Relaxed structures: amorphous Si52La31B17 oxynitride with 40% N

A learned potential made each cell by melting and quenching, and DFT then relaxed it at 0 K.

A cell of the glass, with its volume free (B7La13N24O36Si21), relaxed in r2SCAN+rVV10:
101
Lattice="11.076 0 0 0 11.076 0 0 0 11.076" pbc="T T T"
La 9.839 5.785 0.105
N 8.638 10.785 0.071
O 7.49 4.877 0.163
Si 6.447 6.087 0.248
N 4.807 6.011 0.493
O 10.453 8.077 0.471
O 3.691 1.127 0.816
O 4.599 8.872 0.905
La 6.053 10.701 0.926
O 1.293 9.21 0.962
Si 0.369 3.026 1.149
N 0.646 4.714 1.103
B 9.437 10.47 1.089
O 3.006 4.39 1.349
O 6.685 2.238 1.458
O 7.072 6.94 1.577
N 9.813 2.899 1.74
B 1.85 5.114 1.741
B 11.026 8.865 1.658
La 2.303 0.029 2.122
N 10.268 10.113 2.069
O 1.249 2.187 2.234
B 9.443 4.052 2.29
La 4.451 7.327 2.508
N 9.164 5.32 2.56
Si 6.573 3.094 2.808
Si 7.656 5.957 2.833
O 0.106 7.978 2.77
O 6.471 4.775 2.906
N 2.09 5.986 2.914
O 4.99 10.948 2.965
O 5.135 2.635 3.542
Si 1.362 7.344 3.619
La 9.889 1.334 3.702
O 7.795 2.773 3.839
O 2.677 8.495 3.829
O 8.011 10.617 3.844
Si 4.909 1.058 4.02
O 0.879 0.288 4.194
N 7.766 7.009 4.182
O 3.283 1.111 4.344
La 2.39 3.75 4.409
La 9.604 8.691 4.656
B 6.58 7.135 4.801
O 0.038 2.974 5.078
N 5.302 7.121 5.061
N 0.822 7.653 5.197
Si 2.023 0.507 5.328
Si 7.421 11.029 5.299
N 5.923 0.854 5.387
Si 2.294 8.591 5.567
O 3.809 5.006 5.835
N 8.722 0.862 5.991
La 7.163 3.232 6.101
O 7.19 9.627 6.124
N 2.154 10.147 6.165
Si 4.295 6.518 6.29
O 2.003 1.766 6.357
B 5.137 1.256 6.611
Si 0.078 3.534 6.593
O 1.244 4.678 6.553
N 3.084 7.597 6.702
O 4.94 2.592 6.767
O 9.612 4.079 6.888
O 9.918 8.11 6.917
O 4.561 0.327 7.394
La 0.813 6.867 7.54
N 7.657 7.552 7.619
Si 8.594 0.796 7.684
O 5.141 6.294 7.746
B 9.086 7.348 7.705
Si 7.177 9.208 7.755
O 7.398 1.874 7.976
O 0.495 2.856 8.087
La 3.217 3.677 8.063
N 7.34 4.779 8.103
La 1.599 0.155 8.341
Si 9.027 4.773 8.325
Si 6.703 6.318 8.311
N 8.379 10.285 8.355
N 9.677 6.321 8.559
N 5.761 9.278 8.637
Si 4.856 10.667 8.84
N 9.836 1.113 8.87
O 3.369 10.086 9.316
O 2.891 1.774 9.372
Si 10.567 2.552 9.4
N 9.528 3.825 9.635
N 11.009 9.907 9.62
Si 9.489 10.637 9.633
La 4.024 7.801 9.724
O 2.971 5.299 9.752
O 1.509 7.707 9.759
O 6.569 6.862 9.881
N 5.423 0.751 9.965
La 7.137 2.78 10.21
N 4.694 3.38 10.4
Si 4.126 1.774 10.466
Si 0.587 8.733 10.573
O 0.392 2.253 10.738
Si 3.858 4.709 11.03

A cell of the glass, with its volume free (B7La13N24O36Si21), relaxed in r2SCAN+rVV10:
101
Lattice="11.1463 0 0 0 11.1463 0 0 0 11.1463" pbc="T T T"
N 0.322 7.081 0.441
La 7.665 2.122 0.477
O 7.225 4.603 0.475
La 4.719 4.434 0.621
N 2.712 2.938 0.683
Si 0.121 8.719 0.708
O 9.619 9.078 0.777
N 9.923 0.664 0.885
B 6.275 10.593 0.936
N 0.598 4.785 1.271
Si 3.66 9.891 1.405
B 0.728 6.202 1.512
Si 9.143 10.473 1.533
O 7.525 10.603 1.518
O 5.327 9.884 1.625
Si 1.743 3.641 1.874
Si 7.424 5.212 1.98
N 0.887 9.344 2.039
N 5.709 2.59 2.101
O 8.567 6.334 2.051
O 3.398 8.435 2.173
O 3.046 11.115 2.27
O 5.948 5.819 2.351
O 2.875 4.575 2.758
N 1.374 6.689 2.758
Si 1.882 8.305 2.887
La 0.443 0.348 3.012
N 1.293 2.594 3.113
O 7.861 4.023 3.063
O 9.483 10.45 3.106
La 3.889 1.774 3.411
Si 6.694 2.88 3.468
La 5.469 7.761 3.597
Si 2.08 5.567 3.836
O 7.623 8.203 3.987
O 7.29 1.532 4.105
N 2.288 8.581 4.534
O 5.688 3.683 4.558
Si 1.141 3.165 4.708
O 5.574 9.937 4.738
N 0.813 4.885 4.837
La 8.698 6.438 4.841
La 7.884 10.454 4.796
B 2.023 9.985 5.038
O 0.714 10.342 5.046
N 3.212 5.952 5.095
O 10.986 2.302 5.253
N 2.711 2.955 5.437
N 3.097 10.829 5.426
N 6.17 6.374 5.654
Si 6.102 4.654 5.832
Si 2.801 7.517 5.75
Si 4.494 10.003 5.934
O 7.652 4.346 6.174
Si 3.269 4.393 6.195
O 9.582 0.134 6.265
O 9.09 8.23 6.439
N 4.2 8.291 6.431
Si 10.531 1.411 6.527
Si 0.762 5.586 6.494
O 1.402 7.195 6.675
O 10.384 5.554 6.918
Si 5.567 7.295 6.946
N 4.807 4.293 6.957
O 5.026 10.881 7.22
O 0.704 0.864 7.255
La 2.926 1.093 7.401
N 2.032 4.761 7.373
O 6.651 8.481 7.455
O 9.724 2.309 7.62
La 10.993 9.77 7.578
Si 8.253 8.061 7.831
La 8.657 4.35 8.278
B 4.967 4.919 8.324
N 5.059 6.41 8.371
N 2.317 9.976 8.43
O 8.105 6.584 8.476
B 1.804 4.236 8.709
B 9.184 1.662 8.811
O 8.995 8.947 8.951
O 2.299 2.934 9.064
O 10.021 0.597 9.272
La 5.177 9.827 9.294
O 5.118 4.197 9.435
N 8.138 2.265 9.453
N 1.117 5.036 9.635
La 2.055 7.175 9.662
B 5.158 6.892 9.788
Si 1.997 10.304 10.046
O 6.125 7.752 10.226
O 9.675 5.047 10.433
O 0.622 9.326 10.369
N 1.367 0.681 10.514
Si 1.781 2.351 10.567
O 4.09 6.545 10.603
Si 10.803 1.094 10.659
N 0.081 2.763 10.681
Si 11.138 4.477 10.803
O 6.095 0.111 10.92
La 8.585 7.054 10.863
N 3.332 9.76 10.921

A cell of the glass, with its volume free (B7La12N23O36Si21), relaxed in r2SCAN+rVV10:
99
Lattice="10.868 0 0 0 10.868 0 0 0 10.868" pbc="T T T"
Si 8.481 10.183 0.043
O 7.872 2.565 0.082
O 0.33 5.333 0.156
Si 5.511 10.554 0.156
O 6.976 7.255 0.307
N 0.807 10.812 0.397
Si 1.743 5.915 0.63
La 2.526 8.999 0.75
O 1.376 2.794 0.922
N 7.008 10.432 0.888
O 4.479 7.197 1.004
O 5.842 5.041 1.205
O 8.618 5.543 1.21
N 9.467 9.244 1.162
O 4.236 10.621 1.199
La 9.941 3.648 1.27
N 2.968 4.901 1.343
O 3.927 2.413 1.546
Si 7.156 6.074 1.495
Si 10.765 10.213 1.712
Si 2.606 3.301 1.833
Si 4.405 5.722 1.82
O 1.466 7.029 1.788
O 10.084 0.611 2.53
O 1.003 9.408 2.578
La 7.729 9.081 2.863
N 6.866 6.828 2.962
O 8.555 2.455 3.341
O 0.135 4.329 3.296
O 2.28 2.842 3.418
La 4.528 1.263 3.552
Si 9.515 1.245 3.896
O 7.564 4.438 3.938
La 1.096 7.456 3.959
Si 4.162 6.31 4.081
N 3.707 7.928 4.135
Si 0.885 3.255 4.192
Si 6.927 5.865 4.321
B 8.204 3.329 4.408
N 5.987 9.901 4.516
O 10.838 1.945 4.586
O 2.782 5.495 4.631
O 4.923 3.087 4.778
N 8.803 0.022 4.866
N 9.849 8.375 4.901
Si 4.437 9.176 5.017
O 0.789 10.346 5.021
N 3.332 10.533 5.063
N 5.413 5.73 5.167
O 7.831 6.629 5.437
Si 10.138 9.903 5.575
B 2.036 10.311 5.619
Si 7.13 10.606 5.64
N 8.509 2.941 5.719
O 1.27 3.668 5.731
O 10.272 5.891 5.779
Si 5.08 4.161 5.983
Si 9.298 7.185 5.956
Si 2.307 4.901 6.11
N 6.373 1.144 6.222
O 4.608 8.613 6.635
Si 7.227 2.55 6.762
N 3.64 4.324 6.942
N 7.373 9.568 6.945
B 0.093 5.595 6.988
N 1.461 6.078 6.957
O 2.016 9.927 6.98
N 6.237 3.865 7.161
La 10.305 2.249 7.271
N 10.205 10.162 7.277
La 6.499 7.181 7.356
La 4.503 0.035 7.642
N 8.982 7.591 7.56
O 3.131 1.991 7.792
Si 8.785 9.299 7.9
B 3.57 3.287 8.04
N 10.398 4.772 7.965
O 7.917 2.026 8.151
La 2.806 7.491 8.237
Si 1.002 10.002 8.344
B 9.449 4.36 8.945
O 0.614 0.691 8.985
O 0.653 8.538 8.987
O 2.639 10.043 9.242
O 3.941 3.563 9.321
O 8.337 5.123 9.295
O 5.198 6.667 9.262
N 9.754 3.03 9.466
N 8.423 9.235 9.522
La 6.336 3.661 9.662
O 5.207 0.803 9.848
La 9.625 7.14 10.06
B 8.887 2.063 10.165
O 5.17 9.082 10.187
B 10.841 0.467 10.27
La 2.818 1.495 10.329
O 2.399 6.818 10.311
N 9.423 0.744 10.435
Si 5.471 7.535 10.591

A cell of the glass, with its volume free (B7La13N24O36Si21), relaxed in r2SCAN+rVV10:
101
Lattice="11.1059 0 0 0 11.1059 0 0 0 11.1059" pbc="T T T"
N 7.629 6.961 0.107
O 1.043 4.891 0.191
La 7.884 2.391 0.333
B 1.352 6.167 0.297
Si 2.456 1.632 0.382
O 8.944 4.635 0.603
Si 8.495 8.369 0.716
La 5.171 10.329 1.048
Si 1.505 8.194 1.058
O 7.652 9.656 1.158
N 3.312 2.852 1.34
N 2.62 9.403 1.345
O 2.154 6.651 1.362
O 5.438 7.775 1.441
N 1.516 0.761 1.503
Si 5.092 2.807 1.593
O 6.087 4.165 1.638
O 5.958 1.414 1.654
La 0.062 3.583 2.008
B 2.249 10.777 1.984
La 4.12 5.759 2.212
O 9.035 7.684 2.187
O 0.355 8.312 2.178
N 8.98 2.902 2.628
La 7.919 5.299 2.684
B 3.089 2.911 2.789
O 10.634 5.743 2.806
B 5.767 8.01 2.85
B 3.044 9.169 2.851
Si 10.488 7.326 3.043
O 5.924 9.312 3.207
N 4.419 3.094 3.339
N 2.977 10.553 3.275
O 3.427 8.043 3.419
O 1.899 2.952 3.451
N 5.923 6.844 3.618
La 8.414 9.711 3.709
Si 8.939 2.252 4.159
O 8.521 0.728 4.417
O 10.868 10.302 4.359
La 1.497 0.785 4.604
O 3.83 5.393 4.605
N 10.358 7.909 4.623
Si 4.578 3.884 4.825
O 10.503 2.42 4.855
O 8.624 5.439 4.907
B 11.067 9.113 4.997
Si 5.231 6.292 5.11
N 6.035 4.716 5.205
O 7.969 2.935 5.323
La 4.932 9.52 5.478
O 7.346 9.655 5.614
O 5.574 0.925 5.741
Si 7.606 4.474 5.75
O 0.832 9.182 6.113
N 3.945 3.066 6.159
O 3.14 0.282 6.357
N 4.879 7.276 6.399
Si 10.808 2.722 6.453
Si 4.295 1.41 6.571
La 7.582 0.518 6.73
La 9.887 6.361 6.707
O 10.93 4.283 6.801
O 1.032 1.923 6.913
O 9.613 2.056 7.343
N 7.941 4.864 7.337
O 1.246 6.821 7.53
Si 1.008 8.426 7.566
O 5.625 10.18 7.714
Si 4.164 3.58 7.793
N 4.365 1.876 8.265
N 5.552 4.439 8.334
B 6.979 4.653 8.266
O 2.287 9.115 8.29
O 3.005 4.514 8.418
La 3.778 7.006 8.359
N 10.588 8.55 8.393
La 1.893 0.369 8.642
O 7.967 9.805 8.833
Si 9.56 1.611 8.966
N 10.374 0.132 9.077
La 0.743 4.158 9.088
Si 6.302 9.861 9.125
O 7.961 1.554 9.178
Si 9.598 9.772 9.245
N 9.837 6.074 9.502
O 7.322 4.736 9.748
Si 10.572 7.555 9.837
Si 4.862 1.43 9.864
O 6.017 0.192 10.001
O 10.068 2.78 9.966
N 5.596 8.61 10.002
Si 5.561 4.477 10.089
O 1.626 2.273 10.219
Si 8.566 5.651 10.507
N 3.608 0.65 10.687
N 5.398 2.887 10.68
N 4.959 5.924 10.688
N 0.96 7.38 10.697
N 9.691 8.773 10.698
Si 5.933 7.294 10.984

A cell of the glass, with its volume free (B6La12N24O35Si22), relaxed in r2SCAN+rVV10:
99
Lattice="10.952 0 0 0 10.952 0 0 0 10.952" pbc="T T T"
Si 9.091 0.428 0.007
O 10.496 1.227 0.001
N 8.33 7.079 0.021
N 4.498 3.98 0.204
O 4.09 9.725 0.255
N 9.435 9.746 0.347
Si 8.006 8.683 0.489
O 10.669 7.466 0.703
Si 6.951 2.355 0.846
La 1.971 4.659 0.761
La 6.032 6.026 0.83
B 9.47 6.729 0.82
Si 9.213 4.131 0.997
O 8.042 1.095 1.067
N 7.566 3.897 1.074
O 2.881 6.776 1.298
B 4.839 9.487 1.376
B 4.502 3.367 1.585
O 9.511 5.633 1.614
N 5.555 2.306 1.83
O 5.658 10.532 1.913
O 7.734 8.718 2.082
N 3.251 0.629 2.219
O 9.697 3.089 2.206
N 4.899 8.289 2.164
Si 4.877 0.903 2.496
N 3.515 3.732 2.532
Si 3.473 7.515 2.633
O 1.096 2.09 2.736
O 0.683 4.687 2.773
O 6.17 5.207 3.076
La 9.655 9.732 3.072
Si 0.067 3.243 3.158
Si 2.109 0.954 3.409
O 2.357 8.407 3.405
La 7.717 3.516 3.824
O 3.907 6.485 3.825
N 1.008 10.726 3.905
O 5.441 0.967 4.073
N 8.205 0.238 4.222
Si 3.26 3.564 4.223
La 6.19 9.277 4.152
Si 5.246 5.682 4.311
O 10.94 8.28 4.429
O 8.693 5.6 4.506
Si 1.394 9.193 4.465
N 3.013 1.81 4.735
O 10.378 3.179 4.659
La 0.155 5.761 4.869
O 8.288 8.271 4.947
O 1.932 4.129 4.983
O 4.53 4.336 4.985
B 8.798 0.452 5.365
Si 4.4 0.918 5.366
N 6.178 6.671 5.356
Si 7.897 6.714 5.408
N 4.302 10.205 5.651
O 6.856 3.728 5.92
N 1.708 9.176 6.147
La 0.933 2.364 6.41
N 9.548 0.501 6.499
N 5.015 1.708 6.795
La 9.869 8.855 6.82
O 8.685 6.597 6.889
N 1.068 6.842 6.919
B 2.007 7.893 6.853
Si 3.231 9.684 6.864
Si 6.251 2.881 7.108
O 0.406 4.47 7.442
La 5.007 6.163 7.549
N 3.321 8.034 7.501
O 3.101 4.961 7.681
O 7.762 9.245 7.839
Si 9.125 1.338 7.899
N 7.599 2.165 7.896
Si 1.624 5.514 7.878
N 3.027 10.854 8.099
Si 4.445 0.778 8.171
N 10.525 2.035 8.435
O 5.588 3.834 8.38
O 5.722 10.815 8.664
La 9.826 5.885 8.87
Si 7.112 10.081 9
O 10.379 8.272 9.107
B 7.352 1.704 9.214
N 8.298 0.509 9.389
O 4.083 1.889 9.368
O 1.376 5.94 9.472
Si 5.081 3.122 9.822
O 5.04 6.755 9.786
Si 10.877 2.585 9.986
La 3.09 7.942 10.019
N 6.492 2.196 10.182
O 1.516 2.699 10.314
N 10.086 3.988 10.521
O 6.904 9.363 10.453
Si 10.714 8.777 10.608
O 1.195 9.479 10.71
La 2.417 0.543 10.841

A cell of the glass, with its volume free (B7La13N24O36Si21), relaxed in r2SCAN+rVV10:
101
Lattice="11.2378 0 0 0 11.2378 0 0 0 11.2378" pbc="T T T"
O 9.929 9.994 0.013
Si 4.981 10.972 0.019
Si 2.259 0.747 0.07
N 10.366 7.371 0.339
O 0.734 0.416 0.367
B 4.382 2.123 0.65
La 8.091 6.09 0.732
O 5.78 7.893 0.729
O 4.303 5.666 0.988
O 5.004 3.294 1.053
B 10.937 6.412 1.205
Si 4.354 7.313 1.18
La 0.554 9.393 1.237
N 3.149 1.653 1.314
O 10.34 5.141 1.315
O 5.685 11.024 1.492
N 0.999 6.643 1.812
La 0.885 3.936 2.322
O 6.775 6.286 2.644
N 3.613 7.64 2.629
Si 3.113 1.367 2.999
Si 2.187 6.772 3.021
Si 5.812 0.029 3.096
O 1.984 0.224 3.252
La 5.198 4.686 3.37
O 2.573 5.216 3.374
O 11.02 10.019 3.384
O 4.597 1.034 3.48
O 7.219 0.741 3.585
O 11.029 1.553 3.591
O 2.792 2.794 3.756
O 5.688 9.919 3.925
Si 0.504 0.079 4.052
Si 7.387 6.865 4.108
O 10.273 3.659 4.174
N 8.868 6.042 4.206
O 7.915 8.413 4.249
B 7.569 1.919 4.302
B 10.065 2.27 4.274
O 6.77 2.983 4.365
O 1.652 7.498 4.398
La 10.292 8.023 4.906
La 4.155 8.553 4.852
N 8.934 1.744 5.015
N 6.002 6.467 5.048
Si 9.565 4.885 5.114
Si 2.964 3.39 5.346
N 0.633 0.004 5.685
N 4.224 4.494 5.661
O 1.51 3.822 5.882
La 7.399 10.311 5.864
O 10.694 5.699 6.004
O 5.477 0.517 6.092
O 3.338 2.069 6.17
O 8.76 4.049 6.304
Si 5.139 5.808 6.338
O 3.031 10.347 6.421
La 1.826 6.15 6.494
Si 8.974 2.383 6.692
O 9.021 8.596 6.715
Si 1.364 10.148 6.727
N 4.103 6.997 6.986
N 0.928 8.5 6.993
N 5.441 9.432 7.029
La 5.516 2.59 7.118
Si 4.505 10.886 7.098
O 7.626 1.806 7.338
La 1.431 1.771 7.47
O 6.022 5.167 7.629
N 10.286 2.357 7.776
B 9.173 9.156 7.942
Si 4.833 8.175 7.993
O 8.563 10.377 8.15
La 10.055 4.878 8.25
N 0.799 10.714 8.32
N 4.173 0.716 8.357
O 0.927 5.603 8.568
Si 0.507 8.982 8.624
O 3.668 8.971 8.841
O 8.226 5.852 9.043
N 10.085 8.63 8.966
Si 6.6 5.855 9.058
N 5.895 7.463 9.145
La 10.063 0.331 9.452
B 3.911 1.316 9.559
N 2.517 1.839 9.956
N 3.537 4.152 10.086
N 1.314 8.582 10.067
Si 2.896 9.088 10.232
O 5.833 9.955 10.34
B 2.476 3.254 10.438
N 6.294 4.986 10.479
La 1.833 6.065 10.53
Si 6.397 8.423 10.506
Si 9.549 8.515 10.62
N 4.877 1.37 10.721
N 7.969 8.155 10.816
Si 4.829 4.523 11.086
O 1.401 3.703 11.214
O 3.429 7.809 11.151
N 3.246 10.505 11.17
